Relaxed structures: I-43m Li3NbO4(110) on P21/c Ca3WO6(10-1)

2 cells of Li3NbO4(110) on 2 of Ca3WO6(10-1), with [001] along [101]; the film is strained by −1.7% and −4.7% in the plane and +2.5% along its normal. The learned potential PET-MAD placed the film on the substrate, for up to three pairs of terminations. DFT then relaxed up to 6 Å on each side of the interface, with the rest of the substrate held and the rest of the film rigid, and the same atoms of each slab alone.

The interface (42 Ca, 72 Li, 24 Nb, 180 O and 14 W atoms), relaxed in r2SCAN+rVV10:
332
Lattice="0 7.9672 0 -11.6228 0 0 0 0 51.2" pbc="T T F"
O -9.257 0.065 6.769
O -3.445 0.065 6.769
O -9.851 3.934 6.985
O -4.04 3.934 6.985
O -6.104 5.628 6.961
O -0.292 5.628 6.961
O -6.166 2.253 7.368
O -0.354 2.253 7.368
Ca -8.482 6.052 7.408
Ca -2.67 6.052 7.408
Ca -11.291 7.881 7.439
Ca -5.48 7.881 7.439
Ca -8.524 1.993 7.519
Ca -2.712 1.993 7.519
W -11.516 4.007 7.761
W -5.705 4.007 7.761
O -7.484 4.222 8.572
O -1.672 4.222 8.572
O -7.457 7.488 9.006
O -1.646 7.488 9.006
O -10.827 4.114 9.456
O -5.016 4.114 9.456
O -10.232 7.254 9.47
O -4.42 7.254 9.47
O -9.079 1.683 9.752
O -3.267 1.683 9.752
Ca -8.718 3.918 10.419
Ca -2.907 3.918 10.419
Ca -6.148 5.966 10.395
Ca -0.336 5.966 10.395
W -8.692 7.864 10.396
W -2.88 7.864 10.396
Ca -11.238 1.935 10.7
Ca -5.427 1.935 10.7
O -8.391 6.091 11.099
O -2.58 6.091 11.099
O -7.125 0.533 11.412
O -1.314 0.533 11.412
O -6.86 3.484 11.667
O -1.049 3.484 11.667
O -9.733 0.329 12.012
O -3.922 0.329 12.012
O -10.019 3.344 12.283
O -4.208 3.344 12.283
O -11.312 5.707 12.562
O -5.5 5.707 12.562
Ca -8.369 1.875 13.108
Ca -2.558 1.875 13.108
W -5.811 3.916 13.201
W 0 3.916 13.201
Ca -5.811 7.899 13.201
Ca 0 7.899 13.201
Ca -9.065 5.956 13.293
Ca -3.253 5.956 13.293
O -6.122 2.125 13.84
O -0.311 2.125 13.84
O -7.415 4.488 14.118
O -1.604 4.488 14.118
O -7.701 7.502 14.389
O -1.89 7.502 14.389
O -10.607 4.33 14.771
O -4.796 4.33 14.771
O -10.321 7.344 15.042
O -4.51 7.344 15.042
O -9.028 1.74 15.321
O -3.217 1.74 15.321
Ca -6.159 5.876 15.868
Ca -0.348 5.876 15.868
Ca -8.717 3.933 15.96
Ca -2.906 3.933 15.96
W -8.717 7.916 15.96
W -2.906 7.916 15.96
Ca -11.275 1.99 16.052
Ca -5.464 1.99 16.052
O -8.406 6.125 16.599
O -2.595 6.125 16.599
O -7.113 0.521 16.877
O -1.302 0.521 16.877
O -6.827 3.536 17.148
O -1.016 3.536 17.148
O -9.733 0.363 17.53
O -3.922 0.363 17.53
O -10.019 3.378 17.801
O -4.208 3.378 17.801
O -11.312 5.741 18.08
O -5.5 5.741 18.08
Ca -8.369 1.909 18.627
Ca -2.558 1.909 18.627
W -5.811 3.95 18.719
W 0 3.95 18.719
Ca -5.811 7.933 18.719
Ca 0 7.933 18.719
Ca -9.065 5.99 18.811
Ca -3.253 5.99 18.811
O -6.122 2.159 19.358
O -0.311 2.159 19.358
O -7.415 4.522 19.636
O -1.604 4.522 19.636
O -7.701 7.536 19.907
O -1.89 7.536 19.907
O -10.535 4.423 20.215
O -4.745 4.426 20.246
O -10.332 7.455 20.57
O -4.554 7.46 20.604
O -8.906 1.767 20.851
O -3.215 1.763 20.932
Ca -0.352 5.968 21.248
Ca -6.15 5.937 21.383
Ca -5.507 1.64 21.491
Ca -11.23 1.697 21.491
Ca -8.739 3.93 21.476
Ca -2.985 3.937 21.536
W -8.668 7.927 21.529
W -2.879 7.927 21.536
O -0.767 3.699 22.117
O -8.447 6.105 22.094
O -2.645 6.109 22.084
O -6.599 3.564 22.307
O -1.27 0.403 22.392
O -7.034 0.27 22.466
O -9.723 0.515 22.976
O -3.897 0.312 23.156
O -11.154 5.769 23.451
O -9.81 3.633 23.569
W -0.067 3.95 23.741
O -5.487 5.649 23.69
O -4.102 3.422 23.794
W -5.944 3.798 23.96
O -0.239 2.185 24.25
Ca -8.992 5.93 24.345
Ca -3.154 6.189 24.366
Ca -11.571 7.806 24.362
Ca -5.864 7.813 24.492
Ca -2.547 1.757 24.553
O -6.263 2.076 24.621
Ca -8.855 1.881 24.714
O -1.471 4.579 24.726
O -7.375 4.325 25.009
O -1.858 7.721 25.522
O -9.737 7.651 25.625
O -4.444 7.003 26.216
O -7.092 6.896 26.335
O -10.109 2.798 26.506
Li -1.522 4.75 26.555
O -1.476 2.816 26.66
Li -7.33 4.975 26.71
Li -10.097 0.881 26.894
Li -1.463 0.915 26.887
Li -8.734 7.113 27.207
Li -2.835 7.121 27.185
Nb -5.693 6.839 27.574
Nb -11.54 2.892 27.689
O -8.716 4.967 27.941
O -5.808 4.981 27.867
O -2.766 5.044 27.927
O -2.872 0.922 28.046
O -11.579 1.003 27.993
O -8.653 0.971 28.005
Li -8.741 2.974 27.992
Li -2.809 2.987 28.041
O -0.004 4.951 27.977
O -5.756 0.919 28.07
Li -5.751 3.056 28.138
Li -11.576 7.071 28.151
Li -4.418 4.887 29.344
Nb -7.437 1.029 29.387
Nb -4.096 1.04 29.414
O -7.215 2.914 29.374
O -4.299 2.924 29.371
O -10.25 3.048 29.374
O -1.294 3.058 29.431
Li -7.126 4.884 29.417
Nb -9.877 5.136 29.374
Nb -1.657 5.147 29.428
O -10.164 6.954 29.423
O -7.077 6.985 29.411
O -4.459 6.967 29.379
Li -10.192 0.894 29.503
Li -1.34 0.899 29.503
O -1.343 6.96 29.488
O -11.566 4.942 30.744
O -5.759 0.933 30.788
O -8.734 4.98 30.841
O -11.57 1.048 30.932
O -8.604 0.983 30.871
O -2.933 0.981 30.893
Li -5.769 3.048 30.879
O -5.769 4.988 30.912
O -2.821 4.987 30.875
Li -11.567 7.061 30.918
Nb -11.591 2.899 31.132
Li -8.541 2.996 31.072
Li -2.991 3.007 31.073
Nb -5.778 6.838 31.12
Li -8.776 6.999 31.104
Li -2.757 7.004 31.134
Li -9.979 0.972 32.347
Li -1.563 0.97 32.348
O -10.17 2.992 32.347
O -1.377 2.993 32.347
Li -7.374 4.953 32.348
Li -4.167 4.956 32.347
O -7.188 6.977 32.347
O -4.358 6.976 32.347
Li -7.376 0.97 32.532
Li -4.165 0.973 32.53
O -7.188 2.994 32.534
O -4.357 2.992 32.531
Li -9.976 4.956 32.53
Li -1.564 4.954 32.532
O -10.168 6.975 32.531
O -1.377 6.977 32.534
Nb -5.771 2.871 33.753
Li -8.78 3.013 33.79
Li -2.761 3.017 33.789
Nb -11.583 6.854 33.753
Li -8.572 7.001 33.789
Li -2.969 6.996 33.79
O -8.737 0.992 34.013
O -5.774 1.026 33.966
O -2.809 0.993 34.013
Li -11.578 3.081 33.998
O -11.585 5.01 33.966
O -8.62 4.977 34.013
O -2.926 4.975 34.013
Li -5.767 7.065 33.998
O -11.582 0.954 34.106
O -5.771 4.937 34.106
Li -7.142 0.882 35.471
Li -4.409 0.886 35.472
Nb -9.907 1.115 35.47
Nb -1.64 1.111 35.47
O -1.396 2.95 35.471
O -10.146 2.954 35.471
O -7.094 3.025 35.471
O -4.462 3.031 35.47
Li -10.22 4.87 35.472
Li -1.33 4.866 35.471
Nb -7.452 5.095 35.47
Nb -4.096 5.098 35.47
O -7.208 6.933 35.471
O -4.335 6.937 35.471
O -10.273 7.014 35.47
O -1.282 7.009 35.471
O -11.582 0.954 36.833
O -5.77 4.937 36.833
O -8.738 0.992 36.927
O -2.805 0.993 36.93
Li -11.579 3.082 36.941
O -8.617 4.976 36.93
O -2.927 4.975 36.927
Li -5.767 7.065 36.941
O -5.774 1.027 36.975
O -11.585 5.011 36.975
Nb -5.774 2.872 37.188
Li -8.779 3.013 37.151
Li -2.761 3.015 37.153
Nb -11.585 6.855 37.188
Li -8.572 6.999 37.153
Li -2.968 6.996 37.151
Li -7.374 0.97 38.409
Li -4.167 0.972 38.409
O -7.188 2.993 38.409
O -4.358 2.992 38.409
Li -9.979 4.956 38.409
Li -1.563 4.953 38.409
O -10.17 6.976 38.409
O -1.377 6.977 38.409
Li -9.976 0.973 38.592
Li -1.564 0.97 38.594
O -10.168 2.992 38.593
O -1.377 2.994 38.596
Li -7.376 4.954 38.594
Li -4.165 4.956 38.592
O -7.188 6.977 38.596
O -4.357 6.975 38.593
Nb -11.583 2.874 39.82
Li -8.568 3.022 39.818
Li -2.979 3.021 39.817
Nb -5.771 6.858 39.82
Li -8.79 7.005 39.817
Li -2.756 7.006 39.818
O -11.585 1.028 40.046
O -8.607 1.002 40.034
O -2.938 1 40.033
Li -5.771 3.082 40.027
O -8.749 4.984 40.033
O -5.774 5.011 40.046
O -2.796 4.985 40.034
Li -11.583 7.065 40.027
O -5.772 0.955 40.136
O -11.583 4.939 40.136
Li -10.232 0.932 41.538
Li -1.315 0.931 41.536
Nb -7.447 1.107 41.5
Nb -4.097 1.105 41.499
O -10.265 3.038 41.546
O -7.221 2.967 41.524
O -4.321 2.967 41.525
O -1.281 3.04 41.548
Li -7.126 4.914 41.536
Li -4.421 4.916 41.538
Nb -9.909 5.089 41.499
Nb -1.636 5.09 41.5
O -10.132 6.95 41.525
O -7.092 7.023 41.548
O -4.454 7.021 41.546
O -1.409 6.95 41.524
Li -5.77 3.126 42.74
Li -11.581 7.109 42.74
O -5.773 1 42.85
O -11.584 4.984 42.85
O -8.676 0.979 42.887
O -2.869 0.974 42.885
Li -8.814 2.993 42.946
Li -2.733 2.994 42.943
O -8.68 4.958 42.885
O -2.865 4.963 42.887
Li -8.545 6.978 42.943
Li -3.003 6.977 42.946
O -11.583 1.007 43.232
O -5.772 4.991 43.232
Nb -11.586 2.999 43.428
Nb -5.774 6.982 43.428
Li -1.655 1.114 44.247
Li -7.467 5.097 44.247
Li -9.888 1.12 44.251
Li -4.077 5.103 44.251
O -1.47 2.948 44.449
O -10.079 2.954 44.45
O -7.282 6.932 44.449
O -4.267 6.938 44.45

The strained slab of I-43m Li3NbO4(110) alone (72 Li, 24 Nb and 96 O atoms), relaxed in r2SCAN+rVV10:
192
Lattice="0 7.9672 0 -11.6228 0 0 0 0 32" pbc="T T F"
O -10.085 2.948 7.021
O -1.464 2.949 7.022
O -7.276 6.932 7.022
O -4.275 6.931 7.021
Li -9.89 1.112 7.195
Li -1.656 1.112 7.196
Li -7.471 5.096 7.194
Li -4.082 5.095 7.196
Nb -11.586 2.991 8.048
Nb -5.775 6.975 8.048
O -11.585 1.009 8.247
O -5.776 4.992 8.247
Li -8.795 2.989 8.515
Li -2.754 2.989 8.515
Li -8.566 6.974 8.516
Li -2.985 6.972 8.513
O -8.679 0.971 8.578
O -5.775 0.992 8.619
O -2.87 0.97 8.576
O -11.586 4.976 8.619
O -8.682 4.954 8.577
O -2.868 4.954 8.577
Li -5.774 3.113 8.714
Li -11.585 7.097 8.714
Li -10.229 0.928 9.922
Li -1.321 0.928 9.923
O -10.262 3.031 9.922
O -7.224 2.959 9.941
O -4.324 2.958 9.94
O -1.287 3.032 9.923
Li -7.131 4.911 9.921
Li -4.415 4.912 9.925
O -10.135 6.942 9.941
O -1.412 6.942 9.941
O -7.099 7.015 9.923
O -4.451 7.015 9.922
Nb -7.448 1.097 9.963
Nb -4.101 1.095 9.962
Nb -9.912 5.079 9.963
Nb -1.636 5.08 9.962
O -5.774 0.952 11.331
O -11.586 4.936 11.331
O -11.586 1.026 11.422
O -8.604 0.997 11.435
O -2.944 0.996 11.434
Li -5.773 3.076 11.44
O -8.755 4.98 11.434
O -5.774 5.01 11.422
O -2.793 4.981 11.434
Li -11.585 7.06 11.44
Li -8.564 3.015 11.644
Li -2.983 3.015 11.641
Li -8.795 6.999 11.642
Li -2.753 6.998 11.643
Nb -11.587 2.872 11.652
Nb -5.775 6.856 11.652
Li -9.98 0.968 12.877
Li -1.564 0.965 12.878
O -10.171 2.988 12.877
O -1.378 2.989 12.878
Li -7.376 4.949 12.878
Li -4.169 4.952 12.877
O -7.19 6.973 12.878
O -4.36 6.972 12.877
Li -7.377 0.966 13.062
Li -4.166 0.968 13.06
O -7.19 2.989 13.064
O -4.358 2.988 13.062
Li -1.566 4.95 13.062
Li -9.977 4.952 13.06
O -10.17 6.971 13.062
O -1.379 6.973 13.064
Nb -5.773 2.867 14.284
Li -8.782 3.009 14.321
Li -2.763 3.013 14.319
Nb -11.585 6.85 14.284
Li -8.574 6.996 14.319
Li -2.97 6.992 14.321
O -8.739 0.988 14.543
O -5.775 1.022 14.496
O -2.81 0.989 14.544
Li -11.58 3.077 14.529
O -11.586 5.006 14.496
O -8.622 4.973 14.544
O -2.928 4.971 14.543
Li -5.768 7.061 14.529
O -11.584 0.949 14.637
O -5.772 4.933 14.637
Li -7.143 0.878 16.001
Li -4.41 0.882 16.002
Nb -9.909 1.11 16.001
Nb -1.642 1.107 16
O -10.148 2.949 16.002
O -1.398 2.945 16.001
O -7.095 3.021 16.001
O -4.463 3.027 16
Li -10.222 4.866 16.002
Li -1.332 4.862 16.001
Nb -7.453 5.091 16
Nb -4.097 5.094 16.001
O -7.209 6.929 16.001
O -4.337 6.933 16.002
O -10.275 7.01 16
O -1.284 7.005 16.001
O -11.583 0.95 17.363
O -5.772 4.933 17.363
O -8.74 0.988 17.458
O -5.775 1.023 17.505
O -2.807 0.989 17.461
Li -11.58 3.077 17.471
O -11.587 5.007 17.505
O -8.618 4.972 17.461
O -2.928 4.971 17.458
Li -5.769 7.061 17.471
Nb -5.775 2.868 17.718
Li -8.781 3.009 17.681
Li -2.762 3.011 17.684
Nb -11.587 6.851 17.718
Li -8.574 6.995 17.684
Li -2.97 6.992 17.681
Li -7.376 0.965 18.94
Li -4.169 0.968 18.939
O -7.19 2.989 18.94
O -4.36 2.988 18.939
Li -1.564 4.949 18.94
Li -9.98 4.952 18.939
O -10.171 6.972 18.939
O -1.378 6.973 18.94
Li -9.977 0.968 19.122
Li -1.566 0.966 19.124
O -10.17 2.988 19.123
O -1.379 2.989 19.126
Li -7.377 4.95 19.124
Li -4.166 4.952 19.122
O -7.19 6.973 19.126
O -4.358 6.971 19.123
Li -8.569 3.018 20.348
Li -2.98 3.017 20.348
Li -8.791 7.001 20.348
Li -2.758 7.001 20.348
Nb -11.584 2.87 20.35
Nb -5.773 6.853 20.35
O -11.587 1.024 20.576
O -8.609 0.997 20.564
O -2.939 0.996 20.563
Li -5.773 3.078 20.557
O -8.751 4.98 20.563
O -5.776 5.007 20.576
O -2.797 4.981 20.564
Li -11.584 7.061 20.557
O -5.774 0.951 20.667
O -11.585 4.934 20.667
Nb -7.449 1.103 22.03
Nb -4.099 1.101 22.03
Nb -9.91 5.085 22.03
Nb -1.638 5.086 22.03
Li -10.234 0.928 22.068
Li -1.316 0.926 22.066
O -10.267 3.034 22.076
O -7.223 2.963 22.055
O -4.322 2.962 22.056
O -1.282 3.035 22.078
Li -7.128 4.91 22.066
Li -4.423 4.912 22.068
O -10.133 6.946 22.056
O -1.411 6.946 22.055
O -7.094 7.019 22.078
O -4.455 7.017 22.076
Li -5.771 3.121 23.27
Li -11.583 7.105 23.27
O -8.678 0.975 23.418
O -5.774 0.996 23.38
O -2.87 0.97 23.415
O -11.586 4.98 23.38
O -8.682 4.953 23.415
O -2.866 4.959 23.418
Li -8.816 2.989 23.477
Li -2.735 2.99 23.474
Li -8.546 6.974 23.474
Li -3.005 6.973 23.477
O -11.585 1.003 23.762
O -5.774 4.986 23.762
Nb -11.587 2.994 23.958
Nb -5.776 6.978 23.958
Li -9.89 1.116 24.781
Li -1.657 1.109 24.778
Li -7.468 5.093 24.778
Li -4.079 5.099 24.781
O -10.08 2.95 24.98
O -1.472 2.944 24.98
O -7.283 6.927 24.98
O -4.269 6.933 24.98

The interface (42 Ca, 72 Li, 24 Nb, 180 O and 14 W atoms), relaxed in r2SCAN+rVV10:
332
Lattice="0 7.9672 0 -11.6228 0 0 0 0 51.2" pbc="T T F"
O -6.944 3.481 6.556
O -1.133 3.481 6.556
O -9.947 3.552 7.163
O -4.136 3.552 7.163
O -11.343 5.779 7.525
O -5.532 5.779 7.525
W -11.6 3.929 7.825
W -5.789 3.929 7.825
Ca -8.331 2.327 8.095
Ca -2.519 2.327 8.095
Ca -5.914 7.863 8.166
Ca -0.103 7.863 8.166
Ca -9.139 5.66 8.352
Ca -3.328 5.66 8.352
O -6.045 2.057 8.555
O -0.234 2.057 8.555
O -7.428 4.346 9.043
O -1.617 4.346 9.043
O -7.92 7.559 9.009
O -2.108 7.559 9.009
O -10.594 4.245 9.651
O -4.783 4.245 9.651
O -10.405 7.358 9.889
O -4.594 7.358 9.889
O -9.037 1.754 10.186
O -3.225 1.754 10.186
Ca -6.138 5.728 10.669
Ca -0.326 5.728 10.669
Ca -11.303 2.082 10.759
Ca -5.492 2.082 10.759
W -8.746 7.927 10.762
W -2.935 7.927 10.762
Ca -8.745 3.923 10.874
Ca -2.933 3.923 10.874
O -8.412 6.125 11.345
O -2.6 6.125 11.345
O -7.118 0.484 11.606
O -1.306 0.484 11.606
O -6.846 3.496 12.004
O -1.035 3.496 12.004
O -9.733 0.329 12.349
O -3.922 0.329 12.349
O -10.019 3.344 12.62
O -4.208 3.344 12.62
O -11.312 5.707 12.898
O -5.5 5.707 12.898
Ca -8.369 1.875 13.445
Ca -2.558 1.875 13.445
W -5.811 3.916 13.537
W 0 3.916 13.537
Ca -5.811 7.899 13.537
Ca 0 7.899 13.537
Ca -9.065 5.956 13.629
Ca -3.253 5.956 13.629
O -6.122 2.125 14.176
O -0.311 2.125 14.176
O -7.415 4.488 14.454
O -1.604 4.488 14.454
O -7.701 7.502 14.726
O -1.89 7.502 14.726
O -10.607 4.33 15.107
O -4.796 4.33 15.107
O -10.321 7.344 15.379
O -4.51 7.344 15.379
O -9.028 1.74 15.657
O -3.217 1.74 15.657
Ca -6.159 5.876 16.204
Ca -0.348 5.876 16.204
Ca -8.717 3.933 16.296
Ca -2.906 3.933 16.296
W -8.717 7.916 16.296
W -2.906 7.916 16.296
Ca -11.275 1.99 16.388
Ca -5.464 1.99 16.388
O -8.406 6.125 16.935
O -2.595 6.125 16.935
O -7.113 0.521 17.213
O -1.302 0.521 17.213
O -6.827 3.536 17.485
O -1.016 3.536 17.485
O -9.733 0.363 17.866
O -3.922 0.363 17.866
O -10.019 3.378 18.138
O -4.208 3.378 18.138
O -11.312 5.741 18.416
O -5.5 5.741 18.416
Ca -8.369 1.909 18.963
Ca -2.558 1.909 18.963
W -5.811 3.95 19.055
W 0 3.95 19.055
Ca -9.065 5.99 19.147
Ca -3.253 5.99 19.147
Ca -5.811 7.933 19.055
Ca 0 7.933 19.055
O -6.122 2.159 19.694
O -0.311 2.159 19.694
O -7.415 4.522 19.972
O -1.604 4.522 19.972
O -7.701 7.536 20.244
O -1.89 7.536 20.244
O -10.552 4.335 20.574
O -4.792 4.42 20.596
O -10.27 7.365 20.942
O -4.538 7.485 20.948
O -3.201 1.758 21.219
O -9.013 1.703 21.325
Ca -0.419 5.937 21.544
Ca -8.605 3.883 21.75
Ca -2.937 3.934 21.764
Ca -6.092 5.948 21.776
W -8.661 7.873 21.841
Ca -5.447 1.863 21.908
Ca -11.338 2.184 21.912
W -2.889 7.954 21.887
O -8.36 6.032 22.335
O -2.747 6.137 22.421
O -6.921 0.2 22.65
O -1.245 0.505 22.69
O -0.9 3.94 22.674
O -6.895 3.117 23.142
O -4.314 3.417 23.549
O -9.461 0.21 23.64
O -3.846 0.336 23.568
O -9.868 3.813 23.558
O -11.379 6.048 23.628
O -5.796 5.472 24.222
W -11.59 4.295 24.343
Ca -11.556 0.1 24.464
O -0.108 2.385 24.526
Ca -3.532 5.672 24.549
Ca -8.857 5.837 24.48
Ca -5.889 7.769 24.61
Ca -8.78 2.179 24.656
W -6.005 3.58 24.746
Ca -2.617 2.439 24.751
O -1.688 4.575 25.166
O -6.645 1.729 25.384
O -7.603 4.136 25.532
O -10.636 5.038 25.781
O -4.696 3.249 26.035
O -4.338 6.768 26.545
O -7.214 6.801 26.584
Li -9.27 4.17 26.68
O -9.931 2.381 26.784
O -1.426 2.383 26.859
Li -7.281 0.759 26.975
Li -1.518 4.353 26.977
Li -4.15 0.643 27.066
Nb -11.473 2.493 27.835
Nb -5.791 6.593 27.761
Li -5.598 2.713 27.909
O -5.708 0.514 28.115
O -11.602 4.325 28.22
Li -8.58 6.508 28.164
Li -2.942 6.534 28.183
O -8.605 0.53 28.328
O -2.811 0.517 28.299
Li -8.7 2.481 28.343
Li -2.703 2.522 28.288
O -8.63 4.556 28.324
O -2.82 4.599 28.262
O -5.737 4.655 28.298
O -11.511 0.477 28.353
Li -11.493 6.24 28.413
Li -7.037 0.652 29.636
Li -4.382 0.65 29.643
O -7.139 2.583 29.598
O -4.281 2.6 29.553
Li -10.169 4.537 29.646
Nb -4.04 4.453 29.647
O -7.04 6.495 29.601
O -4.395 6.492 29.609
Nb -9.842 0.371 29.701
Nb -1.571 0.383 29.684
O -10.191 2.43 29.654
O -1.236 2.417 29.688
Nb -7.382 4.427 29.679
Li -1.274 4.548 29.696
O -10.069 6.485 29.67
O -1.34 6.496 29.67
O -5.704 4.573 31.021
O -11.517 0.534 31.064
Li -5.703 2.444 31.092
O -2.885 4.503 31.127
O -8.684 0.512 31.168
O -5.707 0.507 31.158
O -2.735 0.508 31.151
O -11.519 4.454 31.17
O -8.528 4.502 31.161
Li -11.521 6.385 31.159
Li -2.902 2.487 31.338
Li -8.505 2.485 31.37
Nb -11.525 2.607 31.375
Li -8.732 6.456 31.38
Li -2.682 6.464 31.368
Nb -5.706 6.628 31.365
Li -7.309 0.545 32.595
Li -4.103 0.542 32.595
O -10.105 2.506 32.595
O -1.312 2.505 32.595
Li -9.914 4.526 32.595
Li -1.498 4.529 32.595
O -7.124 6.488 32.595
O -4.294 6.489 32.595
Li -9.911 0.542 32.778
Li -1.5 0.544 32.78
O -7.124 2.505 32.782
O -4.292 2.506 32.779
Li -7.311 4.528 32.78
Li -4.1 4.526 32.778
O -10.104 6.49 32.779
O -1.312 6.488 32.782
Li -8.716 2.485 34.038
Li -2.696 2.481 34.037
Nb -5.707 2.627 34.001
Li -8.508 6.465 34.037
Li -2.904 6.469 34.038
Nb -11.518 6.611 34.001
O -11.52 0.488 34.214
Li -11.514 2.417 34.246
O -5.709 4.472 34.214
Li -5.702 6.4 34.246
O -8.556 0.521 34.261
O -2.861 0.523 34.261
O -8.673 4.506 34.261
O -2.744 4.505 34.261
O -5.706 0.561 34.354
O -11.518 4.545 34.354
Nb -7.387 0.403 35.718
Nb -4.031 0.4 35.718
Li -10.155 0.628 35.72
Li -1.266 0.632 35.718
O -10.082 2.545 35.719
O -7.029 2.473 35.719
O -4.397 2.467 35.718
O -1.332 2.549 35.718
Nb -9.842 4.384 35.718
Nb -1.576 4.387 35.718
Li -7.077 4.616 35.718
Li -4.344 4.612 35.72
O -10.209 6.451 35.718
O -7.143 6.532 35.718
O -4.27 6.528 35.719
O -1.218 6.457 35.719
O -5.706 0.561 37.081
O -11.517 4.545 37.081
O -11.521 0.487 37.223
O -8.552 0.522 37.178
O -2.862 0.523 37.175
Li -11.514 2.417 37.189
O -8.674 4.506 37.175
O -5.709 4.471 37.223
O -2.741 4.505 37.178
Li -5.703 6.4 37.189
Li -8.715 2.486 37.399
Li -2.696 2.483 37.401
Nb -5.709 2.627 37.436
Li -8.508 6.467 37.401
Li -2.903 6.469 37.399
Nb -11.521 6.61 37.436
Li -9.914 0.542 38.657
Li -1.498 0.545 38.657
O -7.124 2.505 38.657
O -4.294 2.506 38.657
Li -7.309 4.529 38.657
Li -4.103 4.526 38.657
O -10.105 6.489 38.657
O -1.312 6.488 38.657
Li -7.311 0.544 38.842
Li -4.1 0.542 38.84
O -10.104 2.506 38.841
O -1.312 2.505 38.843
Li -9.911 4.526 38.84
Li -1.5 4.528 38.842
O -7.124 6.488 38.843
O -4.292 6.49 38.841
Li -8.503 2.476 40.066
Li -2.914 2.477 40.065
Nb -11.518 2.624 40.068
Li -8.725 6.461 40.065
Li -2.692 6.46 40.066
Nb -5.707 6.608 40.068
O -8.684 0.514 40.281
O -5.709 0.487 40.293
O -2.731 0.513 40.282
Li -5.707 2.416 40.275
O -11.521 4.47 40.293
O -8.543 4.497 40.282
O -2.873 4.498 40.281
Li -11.518 6.4 40.275
O -11.519 0.56 40.384
O -5.707 4.543 40.384
Nb -9.844 0.409 41.747
Nb -1.572 0.408 41.748
Nb -7.383 4.391 41.748
Nb -4.032 4.393 41.747
Li -7.062 0.584 41.784
Li -4.356 0.582 41.786
O -10.201 2.46 41.794
O -7.156 2.531 41.772
O -4.256 2.532 41.773
O -1.216 2.459 41.796
Li -10.168 4.566 41.786
Li -1.25 4.567 41.784
O -7.027 6.442 41.796
O -4.389 6.444 41.794
O -10.067 6.515 41.773
O -1.345 6.515 41.772
Li -5.705 2.373 42.988
Li -11.517 6.356 42.988
O -11.52 0.514 43.098
O -8.616 0.541 43.133
O -2.8 0.535 43.135
O -8.611 4.519 43.135
O -5.708 4.498 43.098
O -2.804 4.524 43.133
Li -8.75 2.505 43.194
Li -2.669 2.504 43.191
Li -8.48 6.487 43.191
Li -2.938 6.489 43.194
O -5.707 0.508 43.48
O -11.519 4.491 43.48
Nb -11.521 2.5 43.676
Nb -5.71 6.483 43.676
Li -7.402 0.401 44.495
Li -4.013 0.395 44.499
Li -9.824 4.378 44.499
Li -1.591 4.385 44.495
O -10.014 2.544 44.697
O -1.406 2.55 44.697
O -7.217 6.534 44.697
O -4.203 6.528 44.697
